Relaxed structures: amorphous Zn50Ge25W20Mg5 oxide

A learned potential made each cell by melting and quenching, and DFT then relaxed it at 0 K.

A cell of the glass, with its volume free (Ge9Mg2O63W8Zn19), relaxed in r2SCAN+rVV10:
101
Lattice="11.3857 0 0 0 11.3857 0 0 0 11.3857" pbc="T T T"
O 8.636 4.433 0.016
Zn 0.776 8.656 0.048
O 2.056 1.181 0.07
O 1.385 6.893 0.212
O 6.558 7.051 0.482
Zn 0.487 2.199 0.583
W 3.244 3.787 0.662
O 4.507 2.559 0.81
Zn 8.693 0.702 1.126
Zn 2.858 6.966 1.327
O 4.346 8.28 1.272
O 3.929 5.297 1.406
O 10.438 1.439 1.548
O 1.691 3.464 1.492
Ge 8.078 3.692 1.606
O 7.466 2.034 1.666
Zn 11.299 10.923 1.835
O 6.547 4.401 1.978
Zn 5.804 6.115 2.12
O 0.369 8.866 2.224
O 9.253 10.435 2.284
Zn 5.604 2.543 2.485
O 9.435 3.988 2.658
O 3.494 10.535 2.841
O 1.097 0.669 2.941
Mg 4.667 8.972 3.134
O 6.448 9.982 3.074
Zn 10.715 2.444 3.169
O 2.401 7.217 3.18
O 3.831 1.92 3.374
W 8.139 9.726 3.509
W 2.75 0.527 3.638
O 5.382 7.143 3.632
W 0.737 7.834 3.683
O 8.319 7.977 3.742
O 10.805 6.638 3.78
Zn 9.419 5.319 4.031
O 6.117 2.924 4.413
O 0.428 3.327 4.437
O 9.651 1.4 4.519
O 7.424 5.289 4.604
Zn 3.663 6.747 4.75
Mg 6.879 7.19 4.894
O 3.88 8.774 4.94
O 0.632 9.082 4.91
O 8.409 10.501 5.104
O 2.497 0.15 5.376
O 4.632 5.071 5.436
W 6.206 4.272 5.532
O 1.727 6.686 5.502
O 9.667 4.635 5.862
Ge 11.159 3.689 5.962
W 9.573 0.771 6.157
Zn 1.159 10.388 6.298
O 6.905 8.497 6.405
O 10.699 10.805 6.429
Ge 3.948 9.373 6.531
Zn 6.954 10.462 6.629
O 7.889 0.907 6.748
O 10.645 2.203 6.891
O 6.796 5.99 6.937
O 5.016 10.683 6.938
Ge 1.003 6.229 6.997
O 6.589 3.342 7.107
O 0.81 4.461 7.148
Zn 8.731 5.514 7.283
O 10.732 6.899 7.334
O 2.434 9.521 7.423
O 4.446 7.874 7.489
Ge 6.185 7.501 7.68
O 1.76 6.662 8.504
O 9.652 0.391 8.64
O 7.092 10.488 8.615
O 8.849 3.788 8.674
O 1.013 0.378 8.805
Zn 11.072 1.756 8.761
Ge 7.048 3.382 8.828
Zn 2.815 8.216 8.884
Zn 5.234 10.9 8.928
O 8.693 6.498 9.005
Ge 10.343 7.052 9.072
Ge 8.028 0.347 9.352
O 6.41 7.653 9.393
O 3.704 0.449 9.458
O 7.022 1.782 9.542
O 6.222 4.553 9.727
O 10.955 5.536 9.905
O 10.744 8.505 9.886
Ge 9.832 4.174 10.133
Zn 10.261 10.395 10.076
W 2.14 11.346 10.142
Zn 1.647 5.679 10.164
O 3.924 7.214 10.222
O 10.938 2.841 10.322
Zn 7.278 6.019 10.346
O 2.429 9.54 10.346
O 2.785 4.141 10.355
O 5.366 9.82 10.613
O 8.572 11.097 10.906
W 5.22 8.113 11.039
O 0.329 10.587 11.33

A cell of the glass, with its volume free (Ge10Mg2O62W7Zn19), relaxed in r2SCAN+rVV10:
100
Lattice="11.0251 0 0 0 11.0251 0 0 0 11.0251" pbc="T T T"
O 8.355 1.671 0.229
Zn 4.315 6.254 0.26
O 3.749 0.867 0.543
O 7.557 9.628 0.556
O 0.563 1.917 0.781
O 2.195 9.335 0.772
O 0.807 4.713 0.942
O 6.228 6.453 0.948
O 4.773 9.292 0.88
Ge 7.464 5.272 1.267
O 10.714 9.721 1.303
O 4.33 3.278 1.417
O 7.019 3.528 1.377
Zn 10.919 0.525 1.84
Zn 8.873 9.504 1.862
W 7.734 1.771 2.025
O 3.468 5.927 1.983
O 6.288 0.885 2.221
Zn 0.942 3.223 2.151
O 0.606 7.13 2.391
O 9.073 0.602 2.532
Zn 1.2 9.178 2.516
O 8.197 5.704 2.796
Ge 2.219 6.697 2.929
Zn 4.562 8.933 2.875
Zn 3.755 4.257 3.002
O 2.546 2.596 3.146
Mg 9.867 6.716 3.169
O 1.199 0.192 3.325
O 2.781 8.274 3.426
O 8.99 8.462 3.437
O 3.873 10.711 3.39
O 7.962 2.73 3.639
O 6.05 7.946 3.587
O 0.005 3.439 3.875
W 2.896 1.014 4.018
O 2.126 5.331 4.108
Zn 6.612 5.997 4.102
O 5.15 4.678 4.262
Zn 6.247 3.042 4.371
Ge 7.503 8.514 4.391
O 4.575 1.877 4.759
Zn 9.488 2.673 4.784
O 7.289 10.187 4.832
Ge 0.662 4.728 4.93
O 10.45 5.962 4.878
Zn 0.267 0.12 5.125
O 7.715 7.136 5.473
O 9.58 0.848 5.556
O 2.178 0.86 5.639
O 0.605 9.374 5.597
O 7.016 4.364 5.849
Ge 8.004 0.206 6.035
O 6.915 1.605 6.073
Zn 4.872 4.501 6.231
Zn 9.466 6.832 6.279
Ge 5.144 1.533 6.445
O 1.299 4.052 6.42
O 9.499 3.61 6.477
O 1.279 6.78 6.738
O 4.94 10.874 6.708
O 2.883 9.046 6.947
W 1.117 8.495 7.101
O 4.636 2.911 7.314
O 5.542 8.227 7.282
O 10.019 8.406 7.268
W 8.026 4.406 7.363
O 4.084 5.841 7.376
Zn 2.283 5.304 7.62
Ge 4.418 9.513 7.62
O 7.919 10.422 7.579
Zn 0.042 3.362 7.725
O 9.272 5.688 7.899
O 6.692 5.593 8.155
Ge 5.364 6.733 8.253
Ge 8.907 9.19 8.391
O 7.809 3.089 8.495
O 1.049 8.663 8.871
O 10.947 2.044 8.992
O 0.947 4.951 9.037
O 7.847 8.046 9.176
O 4.218 10.06 9.276
O 9.792 10.182 9.525
Zn 8.791 6.47 9.676
O 5.015 7.399 9.811
O 2.581 2.668 9.93
O 1.732 0.006 10.029
Ge 1.137 1.646 10.136
O 4.464 4.624 10.125
O 5.738 2.17 10.15
Mg 7.473 3.169 10.379
Zn 0.398 9.511 10.507
W 0.87 5.867 10.606
O 10.5 7 10.576
Zn 8.416 10.958 10.564
W 4.254 2.957 10.715
O 2.365 6.765 10.668
O 8.36 4.984 10.792
Zn 6.443 8.245 10.947
W 3.51 10.253 10.989

A cell of the glass, with its volume free (Ge9Mg2O63W8Zn19), relaxed in r2SCAN+rVV10:
101
Lattice="11.1708 0 0 0 11.1708 0 0 0 11.1708" pbc="T T T"
O 9.374 0.081 0.227
Zn 1.157 3.397 0.243
W 2.589 9.717 0.189
O 7.963 6.056 0.538
O 4.686 1.879 0.677
O 10.382 7.324 0.719
Zn 8.009 9.898 0.722
O 1.11 5.286 0.897
O 6.369 10.877 1.088
W 5.612 3.277 1.256
O 1.374 9.191 1.57
W 9.23 6.317 1.697
O 5.636 7.111 1.732
Zn 3.964 6.132 1.797
O 7.173 2.696 1.881
O 3.715 9.712 1.938
O 1.342 2.573 1.98
O 9.662 4.597 1.953
Zn 10.798 9.649 2.081
Ge 5.292 10.365 2.346
O 8.975 9.573 2.351
O 4.735 4.337 2.481
Ge 1.06 5.699 2.614
O 0.123 0.299 2.823
O 2.459 6.741 2.792
Zn 8.486 3.42 3.049
O 8.189 7.042 3.084
Ge 6.473 7.545 3.184
Zn 2.357 8.707 3.227
O 10.802 6.546 3.266
O 5.061 0.574 3.403
W 0.492 1.907 3.376
O 6.356 9.33 3.386
Zn 8.174 10.661 3.617
O 10.008 2.5 3.83
O 1.182 4.384 3.873
O 0.434 9.149 4.088
O 7.484 4.421 4.343
O 7.466 1.034 4.434
Zn 5.396 4.768 4.455
O 5.779 6.791 4.559
O 3.325 8.903 4.813
O 1.514 1.648 4.874
O 3.601 5.454 5.04
W 5.615 1.141 5.119
O 5.308 2.862 5.146
Zn 10.297 6.316 5.088
O 9.49 10.698 5.256
Ge 2.065 4.81 5.377
Zn 4.092 7.331 5.466
W 10.859 9.603 5.613
Zn 9.06 1.607 5.688
O 4.053 0.485 5.81
Ge 7.776 4.465 6.07
Zn 2.808 10.129 6.11
O 0.83 5.855 6.189
O 10.205 8.03 6.216
O 9.049 5.63 6.396
O 0.856 10.64 6.482
Ge 1.131 2.144 6.642
O 2.178 3.573 6.567
O 6.233 5.1 6.641
O 6.405 0.532 6.726
O 10.605 2.207 6.685
O 7.935 2.876 6.742
O 4.118 6.948 7.394
O 1.668 8.18 7.426
Ge 1.01 6.665 7.808
Zn 9.197 7.018 7.764
Zn 4.779 11.091 7.826
Ge 5.39 5.901 7.933
O 8.253 8.617 8.038
O 3.05 10.297 8.035
O 1.934 1.619 8.099
Zn 6.931 1.864 8.13
O 5.322 9.099 8.268
Mg 3.342 8.441 8.493
O 4.461 4.548 8.655
Zn 1.379 10.998 8.664
O 10.744 6.685 8.831
O 10.618 0.057 8.855
Zn 3.504 2.436 8.892
O 5.163 1.494 8.979
O 6.432 6.732 9.067
W 6.895 8.977 9.133
O 1.886 5.824 9.164
O 8.37 1.94 9.398
O 7.102 10.71 9.512
Ge 3.324 5.089 9.908
W 9.823 1.14 10.034
O 2.147 8.302 10.3
O 2.794 3.504 10.405
Zn 5.494 0.46 10.642
O 10.915 2.424 10.606
Zn 0.639 6.797 10.642
O 4.203 10.088 10.633
O 1.663 11.083 10.737
O 7.109 8.423 10.865
O 4.049 6.229 10.99
Mg 6.164 6.474 11.046
O 5.954 4.331 11.069

A cell of the glass, with its volume free (Ge10Mg2O62W7Zn19), relaxed in r2SCAN+rVV10:
100
Lattice="11.047 0 0 0 11.047 0 0 0 11.047" pbc="T T T"
O 4.1 8.393 0.092
Zn 3.083 10.272 0.053
O 6.496 7.016 0.153
O 6.955 1.598 0.295
W 5.895 8.685 0.436
Zn 3.188 6.729 0.5
W 2.323 2.598 0.574
O 0.576 2.936 0.692
O 6.498 4.492 0.689
O 4.943 10.593 0.71
Zn 8.645 0.612 0.806
O 9.298 4.786 0.764
O 1.432 9.337 0.831
O 2.321 0.869 0.953
O 4.458 2.396 0.997
O 7.539 9.607 1.021
Ge 5.561 1.077 1.283
Zn 7.739 3.371 1.449
O 10.024 10.355 1.407
Zn 4.753 4.373 1.495
O 9.687 7.633 1.589
O 2.775 4.059 1.721
O 8.978 2.081 2.087
Ge 9.412 5.979 2.119
Ge 8.925 9.175 2.069
Zn 10.587 3.168 2.301
O 2.549 7.165 2.323
O 5.644 8.413 2.346
W 1.884 8.804 2.523
O 6.14 0.658 2.871
O 10.667 5.104 2.956
O 8.008 5.956 3.136
O 3.171 9.862 3.128
Zn 6.286 6.907 3.281
Zn 5.096 10.069 3.269
O 5.185 5.287 3.385
O 7.005 3.135 3.533
Zn 2.576 4.062 3.608
Zn 7.938 1.331 3.667
O 0.975 2.744 3.687
O 0.597 8.774 3.744
O 8.368 9.536 3.673
O 4.134 3.167 4.365
W 5.832 3.963 4.578
O 9.815 1.579 4.693
Mg 0.074 5.629 4.789
O 1.988 5.365 4.876
O 7.021 7.739 4.992
O 5.717 9.971 5.085
Zn 8.371 6.317 5.183
O 7.709 0.412 5.392
W 0.339 2.585 5.4
W 7.382 9.486 5.423
O 10.059 7.015 5.46
O 6.834 5.181 5.626
Zn 10.982 8.678 5.676
O 10.444 4.03 5.769
Ge 9.412 0.531 6.104
O 9.48 9.822 6.087
O 3.427 7.274 6.222
Zn 3.805 2.581 6.346
O 1.852 2.897 6.274
O 5.714 3.096 6.254
Ge 2.596 5.732 6.463
O 0.134 1.03 6.586
O 1.482 9.435 6.782
O 3.381 0.834 6.978
O 3.677 4.625 7.277
Ge 2.87 8.526 7.323
O 7.26 9.264 7.261
Zn 5.952 4.816 7.396
O 1.145 6.106 7.418
O 4.451 9.327 7.56
O 8.796 1.168 7.68
Zn 1.539 0.249 7.786
Zn 5.949 8.117 8.201
Ge 4.306 11.025 8.178
O 5.844 0.669 8.612
O 5.697 6.341 8.604
Zn 7.479 10.557 8.788
O 2.47 7.734 8.855
Ge 9.825 1.275 9.123
O 5.653 3.873 9.149
Zn 3.694 4.38 9.22
O 10.564 5.429 9.216
W 0.808 6.819 9.204
O 2.965 10.746 9.268
O 0.344 0.554 9.372
O 7.853 5.273 9.42
O 10.897 8.282 9.512
Zn 6.205 2.214 9.684
O 9.349 2.824 9.843
O 6.341 9.266 9.777
O 2.676 2.897 9.89
Ge 9.297 4.585 10.035
O 8.949 11.034 10
Ge 6.172 5.432 10.182
O 1.495 6.251 10.729
Mg 10.891 9.984 10.668
O 4.329 5.419 10.766

A cell of the glass, with its volume free (Ge9Mg2O63W8Zn19), relaxed in r2SCAN+rVV10:
101
Lattice="11.2966 0 0 0 11.2966 0 0 0 11.2966" pbc="T T T"
O 0.626 11.186 0.06
Zn 4.624 5.908 0.172
O 5.369 7.649 0.25
O 1.823 2.548 0.335
O 2.829 9.148 0.477
Mg 6.298 0.882 0.622
Zn 11.247 3.877 0.71
O 0.465 7.479 0.779
Zn 8.769 2.299 0.867
O 5.469 10.464 0.871
O 4.706 2.061 0.987
O 9.21 4.308 1.021
Zn 9.891 7.903 0.966
Ge 0.947 1.22 1.136
W 4.506 8.998 1.064
O 8.153 6.964 1.217
O 9.405 9.791 1.193
O 10.69 2.04 1.301
O 6.132 4.843 1.312
O 3.111 6.435 1.462
W 7.859 5.309 1.697
W 1.443 6.625 1.997
O 7.334 1.905 2.111
O 0.706 4.999 2.075
Zn 5.752 3.085 2.254
O 2.002 0.99 2.482
O 4.358 8.686 2.805
Ge 9.044 9.661 2.888
O 9.854 8.115 3.136
O 7.281 9.482 3.122
O 8.013 5.182 3.435
O 1.369 7.388 3.629
Zn 8.166 1.348 3.812
O 1.432 10.045 3.857
O 9.457 10.959 3.993
Ge 2.04 0.396 4.135
O 5.294 3.12 4.09
O 4.985 5.835 4.182
Zn 4.482 7.681 4.391
O 3.662 0.328 4.743
Zn 10.063 7.21 4.737
Ge 6.808 10.093 4.703
O 6.624 0.521 4.761
O 9.188 2.528 4.869
O 1.23 1.616 5.139
Zn 8.673 4.279 5.121
Ge 1.607 8.752 5.055
Mg 5.048 1.488 5.42
W 5.125 4.476 5.352
O 5.415 9.218 5.372
O 3.002 7.811 5.647
Zn 10.65 1.794 5.794
O 9.357 5.899 5.769
O 0.027 8.379 5.763
Zn 9.809 9.996 5.818
O 7.934 9.478 5.94
O 6.77 4.435 5.984
O 4.028 3.173 6.238
Zn 3.952 10.298 6.33
O 2.011 10.049 6.429
Zn 2.396 2.248 6.634
O 4.28 5.717 6.645
O 10.729 0.064 6.759
O 10.904 3.248 7.23
Zn 6.461 8.852 7.181
O 4.804 0.539 7.258
Zn 8.846 6.183 7.527
O 9.793 8.549 7.629
Ge 0.957 10.979 7.569
W 3.724 7.095 7.748
O 4.595 8.659 7.745
Zn 0.367 8.031 7.811
O 1.805 1.114 8.02
O 2.059 4.313 8.123
O 10.933 6.044 8.116
O 2.046 7.298 8.237
O 8.058 1.612 8.32
O 7.499 7.48 8.258
W 0.284 4.384 8.401
O 5.766 3.733 8.463
O 8.527 4.512 8.455
Zn 3.913 4.214 8.828
O 0.732 9.763 8.83
W 7.39 3.248 8.944
O 7.057 9.902 8.867
Ge 4.444 0.633 8.974
W 8.695 8.736 8.999
O 4.382 6.304 9.197
Ge 7.677 0.224 9.436
O 9.295 10.527 9.378
O 3.718 2.186 9.514
O 3.67 10.589 9.657
O 6.028 0.922 9.826
O 11.183 3.952 10.079
O 9.427 7.851 10.319
Zn 1.956 10.113 10.318
O 7.446 3.229 10.69
O 3.699 4.403 10.828
O 8.22 0.657 11.106
Ge 3.526 2.721 11.208
Zn 10.023 11.018 11.166

A cell of the glass, with its volume free (Ge10MgO64W8Zn19), relaxed in r2SCAN+rVV10:
102
Lattice="11.1134 0 0 0 11.1134 0 0 0 11.1134" pbc="T T T"
Zn 5.384 2.872 0.187
Zn 5.574 6.111 0.163
Zn 9.229 0.499 0.421
O 0.858 7.764 0.376
Ge 2.697 4.73 0.481
O 3.599 6.207 0.72
O 1.564 10.328 0.688
Zn 4.939 9.675 0.77
O 3.827 0.275 0.934
O 3.645 3.392 1.008
Zn 8.33 4.332 0.987
Zn 0.153 3.001 1.081
O 10.873 1.167 1.16
O 1.164 4.702 1.375
Zn 2.395 7.557 1.475
O 6.531 6.545 1.796
O 9.626 5.671 1.873
O 6.422 9.715 1.922
O 5.67 2.088 1.988
O 3.826 8.709 2.05
Ge 0.837 0.124 2.074
Zn 3.761 1.788 2.218
O 8.526 0.428 2.256
Zn 8.277 6.935 2.271
O 8.957 8.666 2.593
O 1.966 1.299 2.74
O 7.932 3.466 2.72
Ge 0 5.337 2.756
W 7.862 10.038 2.915
O 11.018 3.47 3.046
O 1.089 6.817 2.988
Ge 6.333 3.026 3.301
Zn 5.391 6.355 3.294
O 0.253 10.306 3.397
Ge 4.222 9.18 3.695
Zn 1.582 2.728 3.909
O 5.596 4.488 3.922
O 4.643 10.88 3.86
Zn 9.319 3.276 3.973
O 3.529 6.099 3.964
O 5.441 8.111 4.327
O 3.583 2.478 4.416
Ge 2.166 7.056 4.398
O 2.636 8.766 4.446
O 10.463 5.415 4.503
O 6.164 1.869 4.682
O 7.557 10.072 4.681
O 9.424 1.626 4.956
O 1.738 4.339 4.973
Zn 3.92 4.392 4.961
Ge 4.394 1.043 5.094
Zn 1.131 10.262 5.053
O 7.866 6.777 5.233
Zn 6.835 8.5 5.599
O 2.825 0.206 5.722
O 8.005 3.915 5.665
O 1.245 6.779 5.874
W 0.406 4.955 6.079
O 10.835 3.239 6.264
Zn 6.89 2.343 6.411
O 11.032 0.215 6.539
W 8.217 5.532 6.454
W 9.956 1.564 6.653
O 4.028 5.19 6.722
O 5.042 0.998 6.775
O 1.523 9.397 6.811
O 9.963 5.796 6.993
Ge 2.898 10.354 7.236
O 8.318 1.163 7.373
O 6.69 8.5 7.469
O 4.281 9.314 7.505
O 1.355 4.885 7.633
O 6.964 5.806 7.646
Zn 1.275 7.728 7.667
O 3.129 3.109 7.995
Ge 4.396 1.916 8.243
O 6.074 2.692 8.201
O 3.053 0.542 8.44
O 8.515 3.911 8.44
W 3.306 5.217 8.354
O 2.81 6.925 8.539
O 10.712 2.186 8.572
W 5.646 9 8.837
O 10.984 8.117 8.943
Mg 7.085 1.054 8.963
Zn 1.407 2.866 8.997
Zn 6.687 4.414 9.068
O 4.747 5.081 9.416
O 6.647 10.361 9.398
O 1.665 10.013 9.484
Ge 9.39 2.933 9.554
O 2.15 4.515 9.929
O 4.664 1.474 9.978
O 5.817 7.654 9.996
O 4.184 9.766 10.092
O 8.392 1.618 10.232
W 0.337 9.057 10.384
W 2.896 0.15 10.491
O 1.903 1.634 10.49
O 9.969 9.899 10.91
O 9.924 3.743 11
O 6.686 4.335 11.038
